Relaxed point defects in Rb3VO4 (Pnma)

Each is one defect in a periodic cell, named by the atoms that it adds and removes. Nearby atoms may have rearranged, and its site needn't be the most stable one. Unless it was free, the lattice is the bulk crystal's, which may come from another functional.

One interstitial H atom (HO32Rb24V8, charge +1), loosely relaxed in r2SCAN:
65
Lattice="0 8.5995 -6.414 0 8.5995 6.414 11.8751 0 0" pbc="T T T"
Rb 4.279 8.513 -5.201
V 1.4 6.427 -4.682
Rb 10.042 8.611 -4.448
Rb 6.709 10.728 -4.058
O 7.212 7.862 -4.024
O 2.821 6.465 -3.708
O 0.017 6.615 -3.658
O 11.864 10.653 -2.786
O 9.056 10.76 -2.689
O 4.736 3.558 -2.397
O 4.66 9.353 -2.394
O 4.587 12.186 -2.365
Rb 5.161 6.488 -2.338
Rb 1.861 4.202 -2.137
Rb 1.8 8.613 -1.965
Rb 1.687 12.813 -1.879
V 10.7 2.264 -1.668
V 10.493 10.773 -1.737
V 4.632 2.142 -1.422
V 4.569 10.759 -1.402
Rb 7.575 4.314 -1.233
Rb 7.612 8.694 -1.213
Rb 7.639 12.874 -1.235
Rb 10.91 6.642 -1.079
O 10.593 12.251 -0.864
Rb 11.101 15.102 -0.878
O 10.45 9.431 -0.656
O 11.063 3.664 -0.649
O 3.164 2.176 -0.523
O 3.112 10.705 -0.483
O 5.967 2.126 -0.323
O 5.905 10.774 -0.299
H 0.228 4.403 0.123
O 5.974 15.027 0.303
O 5.908 6.49 0.35
O 8.719 6.432 0.52
O 8.768 15.095 0.492
O 1.002 4.896 0.631
O 1.483 16.31 0.587
O 1.18 7.775 0.764
Rb 0.77 10.705 0.876
O 1.292 13.511 0.927
Rb 0.963 1.872 1.052
Rb 4.288 4.3 1.239
Rb 4.26 12.934 1.249
Rb 4.2 8.561 1.258
V 7.258 6.468 1.433
V 7.308 15.05 1.406
V 1.203 6.363 1.699
Rb 10.197 12.998 1.931
Rb 9.996 4.313 2.027
Rb 10.082 8.589 2.048
Rb 6.85 10.773 2.345
O 7.162 5.05 2.407
O 7.242 7.887 2.412
O 7.282 13.629 2.377
O 2.678 6.274 2.534
O 11.805 6.416 2.818
O 0.045 10.73 3.546
O 9.187 10.995 3.948
O 4.655 9.326 4.009
Rb 5.066 6.45 4.085
Rb 1.806 8.656 4.365
Rb 7.73 8.69 5.176
O 10.694 9.433 5.686

One interstitial H atom (HO32Rb24V8, charge -1), relaxed in r2SCAN:
65
Lattice="0 8.5995 -6.414 0 8.5995 6.414 11.8751 0 0" pbc="T T T"
O 1.348 7.891 -5.612
Rb 4.211 8.579 -5.157
V 1.357 6.483 -4.628
Rb 10.057 8.648 -4.525
Rb 6.757 10.748 -4.109
O 7.201 7.819 -3.977
O 2.804 6.476 -3.688
O 0 6.514 -3.557
O 11.84 10.746 -2.833
O 9.028 10.745 -2.572
O 4.558 3.564 -2.437
O 4.639 9.324 -2.384
O 4.636 12.174 -2.382
Rb 5.168 6.381 -2.301
Rb 1.699 4.274 -1.982
Rb 1.73 8.658 -1.96
Rb 1.727 12.842 -1.956
V 10.512 10.747 -1.717
V 4.489 2.149 -1.454
V 4.608 10.749 -1.419
Rb 7.652 8.64 -1.234
Rb 7.653 12.856 -1.236
Rb 7.768 4.087 -1.135
O 10.829 3.604 -1.006
Rb 11.07 6.464 -0.887
Rb 11.073 15.035 -0.887
O 10.586 9.329 -0.741
O 10.586 12.171 -0.749
O 3.028 2.15 -0.544
O 3.157 10.747 -0.491
O 5.795 2.145 -0.339
O 5.95 10.748 -0.327
O 5.877 6.449 0.371
O 5.881 15.042 0.367
O 8.693 6.43 0.474
O 8.695 15.068 0.473
H 8.778 2.146 0.605
O 1.347 5.013 0.797
O 1.3 7.841 0.812
Rb 0.807 10.749 0.808
O 1.302 13.663 0.808
Rb 0.727 2.149 0.895
Rb 4.173 8.548 1.246
Rb 4.174 12.946 1.248
Rb 4.205 4.314 1.262
V 7.252 6.461 1.424
V 7.253 15.033 1.423
V 1.354 6.418 1.786
Rb 10.057 4.246 1.888
Rb 10.152 8.493 1.982
Rb 10.156 13.002 1.973
O 7.204 5.077 2.441
O 7.224 7.895 2.375
Rb 6.741 10.747 2.353
O 7.227 13.598 2.374
O 2.799 6.422 2.729
O 11.87 6.38 2.853
O 0.1 10.758 3.37
O 9.182 10.75 3.61
O 4.552 9.334 3.975
Rb 5.165 6.516 4.114
Rb 1.696 8.631 4.425
V 10.668 10.75 4.498
Rb 7.771 8.808 5.276
O 10.834 9.294 5.403

One interstitial H atom (HO32Rb24V8, atomic moments summing to 0.9 μB), loosely relaxed in r2SCAN:
65
Lattice="0 8.5995 -6.414 0 8.5995 6.414 11.8751 0 0" pbc="T T T"
Rb 4.272 8.521 -5.175
V 1.388 6.42 -4.666
Rb 10.051 8.592 -4.44
Rb 6.695 10.778 -4.081
O 7.21 7.872 -4.026
O 2.818 6.446 -3.702
O 0.008 6.581 -3.634
O 11.849 10.648 -2.789
O 9.042 10.761 -2.702
O 4.712 3.592 -2.359
O 4.67 9.341 -2.369
O 4.623 12.17 -2.41
Rb 5.155 6.464 -2.308
Rb 1.829 4.207 -2.072
Rb 1.822 8.641 -1.989
Rb 1.677 12.862 -1.948
V 10.476 10.768 -1.744
V 4.65 2.155 -1.41
V 4.589 10.771 -1.409
Rb 7.655 12.895 -1.259
Rb 7.657 4.292 -1.23
Rb 7.604 8.693 -1.219
Rb 10.994 6.649 -1.004
Rb 11.1 15.097 -0.896
O 10.568 12.232 -0.848
O 10.901 3.661 -0.742
O 10.419 9.421 -0.673
O 3.197 2.14 -0.484
O 3.135 10.762 -0.489
O 6.012 2.128 -0.343
O 5.931 10.808 -0.315
H 0.249 4.456 0.188
O 5.946 15.017 0.332
O 5.91 6.492 0.36
O 8.714 6.444 0.487
O 8.744 15.078 0.493
O 1.287 7.766 0.62
O 1.458 16.336 0.641
O 1.056 4.813 0.67
Rb 0.782 10.656 0.856
O 1.284 13.523 0.909
Rb 0.917 1.913 1.014
Rb 4.15 4.392 1.241
Rb 4.127 8.525 1.251
Rb 4.232 12.924 1.268
V 7.272 6.464 1.427
V 7.291 15.048 1.419
V 1.242 6.42 1.731
Rb 10.2 12.984 1.929
Rb 10.06 4.34 2.02
Rb 10.139 8.519 2.043
Rb 6.81 10.749 2.328
O 7.202 5.041 2.393
O 7.272 7.874 2.418
O 7.269 13.639 2.407
O 2.734 6.4 2.69
O 11.773 6.361 2.877
O 0.059 10.718 3.546
O 9.163 10.899 3.838
O 4.682 9.364 3.99
Rb 5.085 6.464 4.079
Rb 1.813 8.621 4.372
V 10.654 10.83 4.695
Rb 7.729 8.668 5.163
O 10.644 9.428 5.689
